Relaxed structures from a DFT study of these cases, among others:
- MoO2Cl2 adsorbed on a full inhibitor layer of butylamine (bound by BuNH2 → C4H10N* + ½ H2; 5.9 per nm²) on bare Mo(110)
- the reaction MoO2Cl2 → MoO2Cl* + Cl* at a full inhibitor layer of butylamine (bound by BuNH2 → C4H10N* + ½ H2; 5.9 per nm²) on bare Mo(110)
- the reaction MoO2Cl2 → MoO2Cl2* (between the inhibitors) at a full inhibitor layer of butylamine (bound by BuNH2 → C4H10N* + ½ H2; 5.9 per nm²) on bare Mo(110)
- the reaction [C4H10N]* + MoO2Cl2 → Cl* + [C4H10N]MoO2Cl* at a full inhibitor layer of butylamine (bound by BuNH2 → C4H10N* + ½ H2; 5.9 per nm²) on bare Mo(110)
- MoO2Cl2 adsorbed on a full inhibitor layer of butylamine (bound by BuNH2 → C4H10N* + ½ H2; 5.9 per nm²), less one molecule per cell, on bare Mo(110)
- the reaction MoO2Cl2 → MoOCl2* + O* at a full inhibitor layer of butylamine (bound by BuNH2 → C4H10N* + ½ H2; 5.9 per nm²), less one molecule per cell, on bare Mo(110)
- the reaction [C4H10N]* + MoO2Cl2 → Cl* + [C4H10N]MoO2Cl* at a full inhibitor layer of butylamine (bound by BuNH2 → C4H10N* + ½ H2; 5.9 per nm²), less one molecule per cell, on bare Mo(110)
- the reaction MoO2Cl2 → MoO2Cl* + Cl* at a full inhibitor layer of butylamine (bound by BuNH2 → C4H10N* + ½ H2; 5.9 per nm²), less one molecule per cell, on bare Mo(110)

They can include metastable forms and reference structures, such as a clean host or a free molecule. Learned potentials proposed many of the starting structures, and made any amorphous part.

A slab (C36Cl2H90Mo89N9O2), relaxed in r2SCAN+rVV10 with the first 44 atoms held:
228
Lattice="12.9631 0 0 -6.1003 11.8623 0 0 0 30" pbc="T T F"
Mo 6.482 0 6
Mo 9.15 0.539 6
Mo 11.819 1.078 6
Mo 1.525 1.618 6
Mo 4.194 2.157 6
Mo 6.863 2.696 6
Mo 9.532 3.235 6
Mo -0.762 3.774 6
Mo 1.906 4.314 6
Mo 4.575 4.853 6
Mo 7.244 5.392 6
Mo -3.05 5.931 6
Mo -0.381 6.47 6
Mo 2.288 7.01 6
Mo 4.957 7.549 6
Mo 7.625 8.088 6
Mo -2.669 8.627 6
Mo 0 9.166 6
Mo 2.669 9.706 6
Mo 5.338 10.245 6
Mo -4.957 10.784 6
Mo -2.288 11.323 6
Mo 0 0 8.223
Mo 2.669 0.539 8.223
Mo 5.338 1.078 8.223
Mo 8.007 1.618 8.223
Mo 10.676 2.157 8.223
Mo 0.381 2.696 8.223
Mo 3.05 3.235 8.223
Mo 5.719 3.774 8.223
Mo 8.388 4.314 8.223
Mo -1.906 4.853 8.223
Mo 0.763 5.392 8.223
Mo 3.431 5.931 8.223
Mo 6.1 6.47 8.223
Mo 8.769 7.01 8.223
Mo -1.525 7.549 8.223
Mo 1.144 8.088 8.223
Mo 3.813 8.627 8.223
Mo 6.482 9.166 8.223
Mo -3.813 9.706 8.223
Mo -1.144 10.245 8.223
Mo 1.525 10.784 8.223
Mo 4.194 11.323 8.223
Mo 9.148 0.544 10.424
Mo 4.185 2.162 10.432
Mo 7.253 5.409 10.442
Mo 0.003 9.165 10.423
Mo -4.953 10.781 10.422
Mo 6.488 0.007 10.463
Mo 11.814 1.08 10.463
Mo 1.528 1.616 10.465
Mo 6.856 2.703 10.469
Mo 9.538 3.246 10.475
Mo -0.756 3.798 10.458
Mo 1.907 4.31 10.452
Mo 4.582 4.859 10.476
Mo 9.901 5.911 10.454
Mo -0.39 6.458 10.473
Mo 2.288 7 10.465
Mo 4.941 7.532 10.465
Mo 7.616 8.074 10.475
Mo -2.662 8.621 10.465
Mo 2.665 9.709 10.46
Mo 5.351 10.245 10.457
Mo -2.289 11.32 10.467
Mo 2.681 0.527 12.51
Mo 10.702 2.155 12.51
Mo 5.745 3.771 12.535
Mo -1.538 7.531 12.513
Mo 6.483 9.154 12.518
Mo 1.529 10.779 12.509
Mo 5.372 1.053 12.642
Mo 0.428 2.63 12.599
Mo 8.428 4.251 12.627
Mo 3.421 5.846 12.634
Mo 8.754 7.056 12.631
Mo 3.788 8.703 12.598
Mo -1.152 10.264 12.642
Mo 4.233 11.314 12.648
Mo 7.983 1.603 12.674
Mo 3.039 3.24 12.69
Mo 0.761 5.462 12.652
Mo 1.17 8.086 12.657
Mo -3.771 9.703 12.662
Mo 6.837 11.85 12.659
Mo -1.898 4.854 12.812
Mo 6.093 6.446 12.799
N 1.766 2.526 14.343
N 2.465 8.501 14.346
N 6.675 1.167 14.385
N 9.686 4.085 14.398
N -0.495 5.422 14.421
N 4.615 6.175 14.422
N 7.504 6.981 14.386
N -2.454 9.968 14.38
N 5.511 11.544 14.383
H 1.813 1.528 14.583
H 9.738 3.079 14.603
H 6.723 0.211 14.739
H -0.413 7.486 14.838
H 2.527 7.6 14.822
H -2.371 9.05 14.815
H 7.471 9.042 14.817
H 5.571 10.612 14.793
H 4.654 4.166 14.948
H 7.58 6.123 14.925
H 4.528 7.085 14.875
H 2.491 10.526 14.912
H -0.416 4.567 14.967
H 3.729 0.087 15.068
H 11.667 1.64 15.132
H 6.789 3.062 15.268
C 7.298 8.073 15.339
C -0.599 6.533 15.381
C 2.305 9.536 15.375
C 11.459 0.623 15.5
H 1.718 4.283 15.456
C 4.509 5.136 15.455
C -2.58 10.945 15.472
C 6.546 2.033 15.566
C 1.573 3.215 15.627
H 9.644 5.802 15.574
C 9.476 4.731 15.701
H 6.257 8.084 15.694
H 3.479 5.115 15.838
H -1.615 6.604 15.793
H 1.273 9.545 15.754
H -3.614 10.959 15.849
H 10.418 0.617 15.859
H 5.502 2.038 15.914
H 0.531 3.083 15.964
H 8.424 4.61 16.008
H 1.407 6.459 16.172
H -3.697 8.072 16.21
H 4.3 9.423 16.164
H 0.467 0.348 16.298
H 6.477 5.325 16.34
H -0.595 10.711 16.255
H 8.493 1.613 16.36
H 3.528 2.799 16.41
H -1.567 4.217 16.528
C 0.375 6.422 16.548
C 8.224 7.989 16.543
C 3.269 9.329 16.533
C 12.391 0.267 16.646
C -1.629 10.636 16.618
C 7.449 1.566 16.698
C 2.485 2.717 16.736
C 5.436 5.215 16.662
C 10.342 4.175 16.821
H 7.24 0.505 16.888
H 2.302 1.648 16.902
H 3.163 8.291 16.874
H -1.769 9.586 16.907
H 6.136 11.07 16.887
H 10.112 3.111 16.957
H 0.258 5.429 16.999
H 8.126 6.988 16.982
H 5.383 4.239 17.158
H 0.327 8.471 17.211
H -4.884 10.029 17.208
H 5.227 7.282 17.273
H 3.191 11.298 17.398
H 4.475 0.699 17.576
C 0.169 7.473 17.631
C 7.933 9.025 17.617
H -0.615 2.152 17.681
C 5.094 6.281 17.696
C 3.044 10.26 17.715
H 7.485 3.404 17.816
C -1.824 11.517 17.843
C 12.186 1.093 17.905
H 2.425 4.551 17.853
H 4.031 6.197 17.949
H 6.874 8.959 17.898
C 7.279 2.344 17.995
C 2.278 3.481 18.04
H -2.63 5.982 18
H -0.871 7.448 17.974
H 1.998 10.181 18.033
C 10.157 4.91 18.146
H -2.876 11.474 18.149
H 11.139 1.007 18.22
H 6.231 2.285 18.311
H 1.235 3.374 18.359
H 9.116 4.819 18.477
H 2.135 7.263 18.529
H -3.101 8.858 18.596
H 5.007 10.02 18.606
H 1.183 0.706 18.748
H 6.997 6.194 18.745
H 0.117 11.147 18.731
H 9.224 1.87 18.822
C 1.084 7.266 18.829
C -4.164 8.835 18.85
H 4.25 3.159 18.881
C 3.955 9.947 18.894
C 0.132 0.659 19.046
H -0.831 4.535 18.961
C 5.928 6.146 18.964
C -0.939 11.103 19.011
C 8.173 1.832 19.116
C 3.202 3.032 19.163
C -1.88 4.39 19.237
H 0.874 6.312 19.319
H 8.599 7.869 19.318
H 3.784 8.934 19.264
H -1.154 10.08 19.329
H 6.786 11.491 19.345
H 7.938 0.795 19.366
H 3.053 1.977 19.404
H 10.93 3.323 19.412
H 5.74 5.187 19.453
H 0.943 8.049 19.575
H -4.343 9.612 19.596
H 5.706 6.935 19.684
H 3.791 10.638 19.723
H 0.008 1.293 19.926
H -1.081 11.757 19.874
H 8.062 2.43 20.022
H 3.031 3.609 20.073
H -2.05 4.91 20.179
O -1.562 7.672 20.48
O 9.058 6.512 21.447
Mo -2.591 7.514 21.82
Cl -3.307 9.572 22.48
Cl -1.434 6.644 23.569

A slab (C36Cl2H90Mo89N9O2), relaxed in r2SCAN+rVV10 with the first 44 atoms held:
228
Lattice="12.9631 0 0 -6.1003 11.8623 0 0 0 30" pbc="T T F"
Mo 6.482 0 6
Mo 9.15 0.539 6
Mo 11.819 1.078 6
Mo 1.525 1.618 6
Mo 4.194 2.157 6
Mo 6.863 2.696 6
Mo 9.532 3.235 6
Mo -0.762 3.774 6
Mo 1.906 4.314 6
Mo 4.575 4.853 6
Mo 7.244 5.392 6
Mo -3.05 5.931 6
Mo -0.381 6.47 6
Mo 2.288 7.01 6
Mo 4.957 7.549 6
Mo 7.625 8.088 6
Mo -2.669 8.627 6
Mo 0 9.166 6
Mo 2.669 9.706 6
Mo 5.338 10.245 6
Mo -4.957 10.784 6
Mo -2.288 11.323 6
Mo 0 0 8.223
Mo 2.669 0.539 8.223
Mo 5.338 1.078 8.223
Mo 8.007 1.618 8.223
Mo 10.676 2.157 8.223
Mo 0.381 2.696 8.223
Mo 3.05 3.235 8.223
Mo 5.719 3.774 8.223
Mo 8.388 4.314 8.223
Mo -1.906 4.853 8.223
Mo 0.763 5.392 8.223
Mo 3.431 5.931 8.223
Mo 6.1 6.47 8.223
Mo 8.769 7.01 8.223
Mo -1.525 7.549 8.223
Mo 1.144 8.088 8.223
Mo 3.813 8.627 8.223
Mo 6.482 9.166 8.223
Mo -3.813 9.706 8.223
Mo -1.144 10.245 8.223
Mo 1.525 10.784 8.223
Mo 4.194 11.323 8.223
Mo 9.149 0.542 10.427
Mo 4.186 2.161 10.434
Mo 7.254 5.41 10.444
Mo 0.003 9.167 10.426
Mo -4.952 10.782 10.425
Mo 6.489 0.009 10.467
Mo 11.813 1.079 10.465
Mo 1.529 1.618 10.468
Mo 6.856 2.703 10.471
Mo 9.537 3.246 10.477
Mo -0.755 3.798 10.459
Mo 1.908 4.312 10.453
Mo 4.582 4.86 10.48
Mo 9.901 5.911 10.455
Mo -0.389 6.46 10.476
Mo 2.29 7 10.467
Mo 4.943 7.532 10.465
Mo 7.617 8.074 10.479
Mo -2.662 8.621 10.467
Mo 2.666 9.709 10.464
Mo 5.353 10.246 10.46
Mo -2.29 11.32 10.47
Mo 2.682 0.527 12.514
Mo 10.7 2.155 12.513
Mo 5.744 3.771 12.538
Mo -1.535 7.53 12.516
Mo 6.485 9.152 12.521
Mo 1.529 10.778 12.513
Mo 5.373 1.055 12.643
Mo 0.429 2.627 12.601
Mo 8.427 4.249 12.626
Mo 0.765 5.463 12.65
Mo 3.424 5.847 12.638
Mo 8.755 7.056 12.638
Mo 3.791 8.702 12.599
Mo -1.153 10.261 12.643
Mo 7.982 1.602 12.679
Mo 3.038 3.24 12.693
Mo 1.174 8.086 12.662
Mo -3.769 9.701 12.666
Mo 4.237 11.316 12.652
Mo 6.838 11.848 12.661
Mo -1.898 4.85 12.804
Mo 6.096 6.452 12.804
N 1.767 2.517 14.345
N 2.471 8.511 14.347
N 6.675 1.158 14.388
N 9.696 4.056 14.388
N -0.502 5.412 14.41
N 4.62 6.171 14.424
N 7.512 6.98 14.397
N -2.455 9.958 14.382
N 5.52 11.531 14.387
H 1.81 1.519 14.588
H 9.745 3.049 14.595
H 6.714 0.2 14.739
H -0.436 7.478 14.817
H 2.536 7.612 14.828
H -2.373 9.04 14.815
H 5.577 10.597 14.792
H 4.689 4.157 14.935
H 7.584 6.115 14.924
H 4.535 7.076 14.886
H 7.49 9.035 14.857
H 2.512 10.54 14.903
H -0.422 4.558 14.957
H 3.71 0.078 15.072
H 11.68 1.623 15.145
H 6.787 3.052 15.276
C 4.525 5.123 15.449
C -0.611 6.524 15.365
C 7.318 8.061 15.368
C 2.322 9.553 15.372
C 11.472 0.605 15.51
H 1.715 4.277 15.451
C -2.586 10.932 15.476
C 6.548 2.021 15.572
C 1.569 3.209 15.626
H 9.636 5.776 15.553
C 9.482 4.704 15.689
H 6.279 8.07 15.731
H 3.494 5.081 15.825
H -1.623 6.587 15.788
H 1.292 9.57 15.755
H 10.432 0.598 15.87
H 5.506 2.021 15.925
H -3.618 10.933 15.86
H 0.526 3.077 15.962
H 8.432 4.572 15.998
H 1.405 6.461 16.124
H -3.671 8.05 16.229
H 4.32 9.448 16.159
H -0.593 10.72 16.246
H 0.481 0.333 16.31
H 6.485 5.344 16.345
H 8.502 1.619 16.364
H 3.524 2.803 16.419
H -1.553 4.226 16.528
C 0.379 6.424 16.517
C 3.289 9.343 16.528
C 8.252 7.954 16.567
C -1.625 10.63 16.615
C 12.405 0.247 16.655
C 7.458 1.555 16.699
C 2.48 2.716 16.74
C 5.445 5.209 16.66
C 10.355 4.171 16.816
H 7.263 0.489 16.88
H 2.3 1.647 16.908
H 3.19 8.3 16.856
H -1.751 9.578 16.901
H 6.154 11.049 16.895
H 10.14 3.106 16.967
H 0.272 5.434 16.978
H 8.162 6.942 16.98
H 5.408 4.23 17.151
H 0.321 8.479 17.158
H 5.182 7.269 17.278
H -4.873 9.976 17.284
H 3.203 11.3 17.417
H 4.462 0.689 17.583
C 0.188 7.484 17.593
H -0.619 2.133 17.688
C 5.07 6.264 17.695
C 7.964 8.96 17.672
C 3.055 10.259 17.72
H 7.461 3.383 17.833
H 2.394 4.555 17.848
C -1.824 11.504 17.845
C 12.19 1.073 17.913
H 4.007 6.151 17.941
C 7.273 2.318 18.004
C 2.26 3.484 18.04
H -2.662 6 17.954
H -0.841 7.448 17.969
H 6.911 8.873 17.968
H 2.007 10.175 18.03
C 10.148 4.928 18.125
H 11.143 0.979 18.226
H -2.875 11.447 18.155
H 6.225 2.239 18.317
H 1.218 3.365 18.359
H 9.104 4.82 18.445
H 2.184 7.258 18.414
H -3.048 8.814 18.617
H 5.012 10.002 18.622
H 0.126 11.15 18.725
H 1.189 0.71 18.762
H 9.226 1.89 18.839
H 6.965 6.232 18.755
C 1.147 7.294 18.757
H 4.236 3.205 18.89
C -4.105 8.756 18.885
C 3.958 9.931 18.901
H -0.84 4.62 18.967
C 5.897 6.144 18.968
C -0.929 11.089 19.004
C 0.138 0.648 19.056
C 8.174 1.812 19.122
C 3.189 3.053 19.166
C -1.888 4.461 19.238
H 0.944 6.361 19.287
H 8.702 7.776 19.339
H 3.778 8.916 19.264
H -1.129 10.058 19.309
H 7.968 0.764 19.352
H 3.063 1.994 19.404
H 10.944 3.396 19.447
H 5.736 5.176 19.448
H 6.803 11.478 19.353
H 1.072 8.113 19.473
H 5.64 6.922 19.69
H -4.292 9.51 19.653
H 3.788 10.615 19.735
H 0.002 1.281 19.936
H -1.075 11.727 19.877
H 8.034 2.389 20.038
H 2.999 3.625 20.076
H -2.07 5.013 20.16
O -1.558 7.65 20.548
Mo -0.667 7.684 21.993
Cl 0.784 9.447 21.968
Cl 0.57 5.776 22.174
O -1.699 7.813 23.319

A slab (C36Cl2H90Mo89N9O2, net moment 0.4 μB), relaxed in r2SCAN+rVV10 with the first 44 atoms held:
228
Lattice="12.9631 0 0 -6.1003 11.8623 0 0 0 30" pbc="T T F"
Mo 6.482 0 6
Mo 9.15 0.539 6
Mo 11.819 1.078 6
Mo 1.525 1.618 6
Mo 4.194 2.157 6
Mo 6.863 2.696 6
Mo 9.532 3.235 6
Mo -0.762 3.774 6
Mo 1.906 4.314 6
Mo 4.575 4.853 6
Mo 7.244 5.392 6
Mo -3.05 5.931 6
Mo -0.381 6.47 6
Mo 2.288 7.01 6
Mo 4.957 7.549 6
Mo 7.625 8.088 6
Mo -2.669 8.627 6
Mo 0 9.166 6
Mo 2.669 9.706 6
Mo 5.338 10.245 6
Mo -4.957 10.784 6
Mo -2.288 11.323 6
Mo 0 0 8.223
Mo 2.669 0.539 8.223
Mo 5.338 1.078 8.223
Mo 8.007 1.618 8.223
Mo 10.676 2.157 8.223
Mo 0.381 2.696 8.223
Mo 3.05 3.235 8.223
Mo 5.719 3.774 8.223
Mo 8.388 4.314 8.223
Mo -1.906 4.853 8.223
Mo 0.763 5.392 8.223
Mo 3.431 5.931 8.223
Mo 6.1 6.47 8.223
Mo 8.769 7.01 8.223
Mo -1.525 7.549 8.223
Mo 1.144 8.088 8.223
Mo 3.813 8.627 8.223
Mo 6.482 9.166 8.223
Mo -3.813 9.706 8.223
Mo -1.144 10.245 8.223
Mo 1.525 10.784 8.223
Mo 4.194 11.323 8.223
Mo 9.149 0.542 10.425
Mo 4.185 2.16 10.431
Mo 7.253 5.409 10.44
Mo 0.002 9.166 10.425
Mo -4.954 10.781 10.422
Mo 6.489 0.008 10.462
Mo 11.813 1.079 10.462
Mo 1.529 1.618 10.464
Mo 6.856 2.703 10.468
Mo 9.539 3.247 10.476
Mo -0.755 3.798 10.456
Mo 1.907 4.31 10.45
Mo 4.581 4.858 10.477
Mo 9.902 5.911 10.452
Mo -0.389 6.458 10.474
Mo 2.288 6.999 10.465
Mo 4.942 7.532 10.464
Mo 7.616 8.074 10.477
Mo -2.663 8.62 10.465
Mo 2.666 9.708 10.462
Mo 5.352 10.246 10.457
Mo -2.291 11.319 10.466
Mo 2.68 0.527 12.511
Mo 10.702 2.155 12.511
Mo 5.744 3.772 12.535
Mo -1.537 7.529 12.514
Mo 6.485 9.153 12.52
Mo 1.528 10.779 12.511
Mo 5.372 1.054 12.64
Mo 0.428 2.629 12.598
Mo 8.428 4.252 12.626
Mo 3.421 5.845 12.635
Mo 8.754 7.054 12.63
Mo 3.789 8.703 12.596
Mo -1.151 10.263 12.636
Mo 4.234 11.315 12.649
Mo 7.983 1.603 12.673
Mo 3.039 3.24 12.69
Mo 0.762 5.461 12.651
Mo 1.172 8.085 12.658
Mo -3.767 9.704 12.664
Mo 6.838 11.849 12.656
Mo -1.899 4.855 12.809
Mo 6.093 6.443 12.797
N 1.767 2.52 14.341
N 2.467 8.504 14.345
N 6.673 1.165 14.383
N 9.686 4.083 14.395
N -0.496 5.422 14.417
N 4.617 6.175 14.42
N 7.501 6.983 14.381
N -2.447 9.962 14.378
N 5.515 11.543 14.382
H 1.808 1.523 14.584
H 9.739 3.078 14.603
H 6.717 0.209 14.738
H -0.411 7.486 14.832
H 2.529 7.603 14.823
H -2.363 9.045 14.814
H 7.466 9.045 14.807
H 5.574 10.613 14.794
H 4.656 4.166 14.948
H 7.579 6.126 14.923
H 4.53 7.085 14.872
H 2.5 10.53 14.907
H -0.419 4.567 14.962
H 3.733 0.083 15.062
H 11.673 1.641 15.127
H 6.788 3.062 15.263
C 7.294 8.077 15.332
H 1.722 4.281 15.448
C -0.597 6.533 15.377
C 2.311 9.542 15.373
C 11.462 0.625 15.498
C 4.512 5.137 15.455
C -2.574 10.941 15.469
C 6.546 2.033 15.563
C 1.575 3.213 15.623
H 9.646 5.804 15.566
C 9.477 4.733 15.697
H 6.253 8.087 15.688
H 3.483 5.118 15.839
H -1.611 6.606 15.792
H 1.28 9.555 15.752
H -3.607 10.954 15.847
H 10.422 0.622 15.854
H 5.503 2.038 15.913
H 0.533 3.083 15.961
H 8.425 4.614 16.005
H 1.412 6.453 16.161
H -3.7 8.084 16.204
H 4.306 9.426 16.163
H 0.468 0.348 16.301
H 6.482 5.323 16.336
H -0.587 10.715 16.25
H 8.494 1.617 16.356
H 3.531 2.799 16.406
H -1.566 4.218 16.524
C 0.381 6.421 16.541
C 8.22 7.998 16.536
C 3.275 9.333 16.532
C 12.391 0.27 16.646
C -1.621 10.636 16.614
C 7.451 1.569 16.695
C 2.488 2.717 16.733
C 5.441 5.216 16.66
C 10.343 4.178 16.818
H 7.243 0.507 16.887
H 2.305 1.648 16.901
H 3.166 8.296 16.872
H -1.757 9.587 16.906
H 6.133 11.075 16.89
H 10.111 3.114 16.955
H 0.261 5.429 16.994
H 8.125 6.997 16.976
H 5.387 4.242 17.158
H 0.345 8.471 17.201
H -4.896 10.037 17.197
H 5.236 7.285 17.269
H 3.199 11.302 17.396
H 4.477 0.701 17.568
C 0.18 7.474 17.622
C 7.924 9.034 17.608
H -0.616 2.158 17.676
C 5.103 6.285 17.693
C 3.05 10.265 17.713
H 7.484 3.408 17.81
H 2.427 4.553 17.846
C -1.818 11.52 17.837
C 12.185 1.099 17.903
H 4.039 6.203 17.947
H 6.865 8.965 17.887
C 7.28 2.348 17.991
C 2.281 3.484 18.035
H -2.626 5.985 17.996
H -0.86 7.456 17.965
H 2.002 10.188 18.028
C 10.16 4.913 18.142
H -2.87 11.474 18.143
H 11.138 1.014 18.216
H 6.232 2.288 18.307
H 1.238 3.377 18.354
H 9.119 4.824 18.475
H 2.143 7.251 18.525
H -3.112 8.877 18.589
H 5.01 10.024 18.61
H 7.007 6.194 18.742
H 0.123 11.158 18.729
H 1.18 0.716 18.751
H 9.226 1.881 18.819
C 1.091 7.263 18.823
C -4.174 8.849 18.842
H 4.253 3.168 18.878
C 3.957 9.95 18.894
C 0.129 0.668 19.046
H -0.828 4.54 18.955
C 5.937 6.149 18.96
C -0.934 11.109 19.007
C 8.175 1.84 19.113
C 3.205 3.037 19.159
C -1.876 4.393 19.231
H 0.873 6.313 19.316
H 8.594 7.881 19.309
H 3.784 8.937 19.263
H -1.145 10.085 19.325
H 6.784 11.502 19.348
H 7.942 0.803 19.364
H 3.059 1.981 19.399
H 10.935 3.326 19.405
H 5.747 5.192 19.452
H 0.954 8.05 19.566
H -4.358 9.623 19.589
H 5.718 6.941 19.679
H 3.79 10.64 19.723
H 0.002 1.305 19.924
H -1.079 11.763 19.869
H 8.062 2.439 20.018
H 3.031 3.613 20.069
H -2.046 4.911 20.174
O -1.559 7.697 20.416
O 9.072 6.483 21.394
Mo -2.58 7.495 21.761
Cl -3.309 9.535 22.48
Cl -1.386 6.621 23.488

A slab (C36Cl2H90Mo89N9O2), relaxed in r2SCAN+rVV10 with the first 44 atoms held:
228
Lattice="12.9631 0 0 -6.1003 11.8623 0 0 0 30" pbc="T T F"
Mo 6.482 0 6
Mo 9.15 0.539 6
Mo 11.819 1.078 6
Mo 1.525 1.618 6
Mo 4.194 2.157 6
Mo 6.863 2.696 6
Mo 9.532 3.235 6
Mo -0.762 3.774 6
Mo 1.906 4.314 6
Mo 4.575 4.853 6
Mo 7.244 5.392 6
Mo -3.05 5.931 6
Mo -0.381 6.47 6
Mo 2.288 7.01 6
Mo 4.957 7.549 6
Mo 7.625 8.088 6
Mo -2.669 8.627 6
Mo 0 9.166 6
Mo 2.669 9.706 6
Mo 5.338 10.245 6
Mo -4.957 10.784 6
Mo -2.288 11.323 6
Mo 0 0 8.223
Mo 2.669 0.539 8.223
Mo 5.338 1.078 8.223
Mo 8.007 1.618 8.223
Mo 10.676 2.157 8.223
Mo 0.381 2.696 8.223
Mo 3.05 3.235 8.223
Mo 5.719 3.774 8.223
Mo 8.388 4.314 8.223
Mo -1.906 4.853 8.223
Mo 0.763 5.392 8.223
Mo 3.431 5.931 8.223
Mo 6.1 6.47 8.223
Mo 8.769 7.01 8.223
Mo -1.525 7.549 8.223
Mo 1.144 8.088 8.223
Mo 3.813 8.627 8.223
Mo 6.482 9.166 8.223
Mo -3.813 9.706 8.223
Mo -1.144 10.245 8.223
Mo 1.525 10.784 8.223
Mo 4.194 11.323 8.223
Mo 9.123 0.532 10.413
Mo 4.181 2.156 10.422
Mo 6.88 2.727 10.423
Mo 1.914 4.337 10.405
Mo -0.006 9.181 10.447
Mo 0.389 11.818 10.422
Mo 11.802 1.051 10.456
Mo 1.519 1.607 10.482
Mo 9.543 3.253 10.454
Mo -0.74 3.792 10.475
Mo 4.579 4.874 10.479
Mo 7.248 5.413 10.459
Mo 9.901 5.904 10.459
Mo -0.386 6.474 10.474
Mo 2.287 7.021 10.473
Mo 4.936 7.527 10.464
Mo 7.608 8.067 10.46
Mo -2.661 8.623 10.467
Mo 2.668 9.69 10.474
Mo 5.331 10.245 10.464
Mo -4.951 10.807 10.471
Mo -2.294 11.294 10.475
Mo 5.332 1.138 12.442
Mo 10.702 2.089 12.513
Mo 0.391 2.681 12.504
Mo -1.529 7.55 12.508
Mo 6.482 9.153 12.514
Mo 8.026 1.546 12.572
Mo 5.824 3.747 12.629
Mo 8.501 4.201 12.636
Mo 0.769 5.438 12.637
Mo 3.436 5.889 12.634
Mo 3.7 8.674 12.64
Mo -3.803 9.6 12.625
Mo 1.486 10.83 12.623
Mo 4.262 11.291 12.647
Mo 2.587 0.552 12.725
Mo 3.067 3.292 12.668
Mo 8.755 6.999 12.657
Mo 1.123 8.134 12.674
Mo -1.841 4.829 12.79
Mo 6.101 6.49 12.793
Mo -1.243 10.299 12.807
Mo 6.868 11.807 12.816
O 4.41 0.228 14.035
N 7.509 0.366 14.342
N 9.859 3.878 14.321
N -0.412 5.308 14.431
N 4.582 6.397 14.417
N 7.582 6.743 14.423
N 2.366 8.33 14.418
N -2.554 9.542 14.424
N 5.513 10.885 14.381
N 1.231 0.546 14.456
H 9.916 2.856 14.474
H 5.545 9.855 14.495
Mo 4.643 2.164 14.647
H -2.423 8.55 14.642
H 6.561 0.268 14.704
O 3.116 3.132 14.681
H 2.421 7.365 14.742
H 4.557 7.391 14.652
H 1.104 2.612 14.866
H -0.289 4.434 14.936
H 7.591 5.83 14.871
Cl 6.487 3.64 15.027
H -0.184 7.328 14.992
H -4.73 11.585 15.034
H 7.792 8.709 15.114
H 9.369 0.719 15.207
H 2.537 10.19 15.317
C 0.871 1.651 15.357
C -0.514 6.375 15.441
C 8.323 0.888 15.457
H 8.191 1.976 15.509
H 4.227 4.63 15.468
C 7.484 7.732 15.509
H -0.205 1.654 15.557
H 9.924 5.479 15.644
C 2.249 9.182 15.613
H -2.858 11.261 15.594
H 11.354 0.606 15.713
C 9.715 4.412 15.681
C 4.26 5.687 15.667
H -1.56 6.53 15.743
C -2.803 10.186 15.727
C 5.239 11.378 15.745
H 6.437 7.837 15.818
H 3.225 5.928 15.947
H 1.201 9.243 15.943
H 8.671 4.308 16.007
H 4.22 11.095 16.024
H -3.776 9.848 16.11
H 1.364 6.008 16.422
H 4.169 8.659 16.404
H 2.681 1.389 16.474
H -1.335 3.788 16.466
H -3.577 7.491 16.509
H -0.798 10.336 16.456
H 6.173 5.652 16.649
H 7.197 10.927 16.561
C 1.63 1.58 16.673
H 10.335 2.641 16.709
C 10.57 3.711 16.723
C 0.302 6.064 16.686
C 8.319 7.345 16.727
C 3.125 8.64 16.744
C 7.961 0.338 16.832
H -1.575 8.796 16.801
C -1.744 9.877 16.768
H 6.887 0.161 16.869
C 5.14 5.916 16.885
H 8.193 6.272 16.909
H 2.873 7.584 16.877
C 6.146 10.872 16.857
Cl 5.007 1.572 16.994
H 2.037 3.648 17.016
H 0.037 5.061 17.027
H 5.941 9.812 17.039
H 2.338 11.243 16.992
H 1.273 0.719 17.243
H 5.141 6.965 17.185
C 1.504 2.834 17.518
H 0.45 3.127 17.558
H 0.46 8.018 17.584
H 7.952 2.291 17.711
H 4.558 4.022 17.712
C 0.09 7.023 17.845
H 12.228 0.865 17.944
H 8.084 9.152 17.875
C 8.344 1.296 17.953
H 9.434 1.388 17.987
H -0.986 7.141 18.02
C 7.947 8.077 18.006
C 10.314 4.282 18.114
C 4.67 5.055 18.05
H -2.374 5.343 18.116
C 3.039 9.29 18.123
H 3.394 10.319 18.084
H -2.355 11.456 18.078
C 5.926 11.668 18.143
H 6.879 7.928 18.198
C -2.136 10.388 18.151
H 9.236 4.254 18.309
H 3.671 5.381 18.365
H 1.992 9.343 18.442
H 4.869 11.619 18.422
H -3.059 9.898 18.472
H 3.073 2.333 18.921
C 2.029 2.653 18.936
H 6.61 4.706 18.933
H 4.926 8.573 18.908
H -0.104 10.588 18.863
H 1.807 6.308 18.955
H -3.145 7.691 19.037
H -0.836 3.589 19.102
C 0.752 6.532 19.124
H -5.121 11.254 19.085
C 11.044 3.562 19.24
C 5.63 5.092 19.231
C 8.743 7.593 19.209
C 3.866 8.557 19.171
C -1.053 10.164 19.197
H 6.741 0.878 19.339
C 7.832 0.879 19.324
H 10.748 2.512 19.297
H 3.569 7.512 19.268
C 6.775 11.196 19.316
H 8.535 6.54 19.415
H -0.895 9.101 19.389
H 1.452 1.895 19.471
H 1.969 3.583 19.506
H 0.279 5.613 19.478
H 5.773 6.11 19.605
H 6.549 10.16 19.576
H 2.073 11.738 19.594
H 0.691 7.272 19.924
H 8.179 1.567 20.098
H 5.271 4.476 20.058
H 8.499 8.166 20.107
H -1.31 10.639 20.147
H 10.824 4.022 20.205
H 3.764 9.028 20.151
H 6.595 11.808 20.201
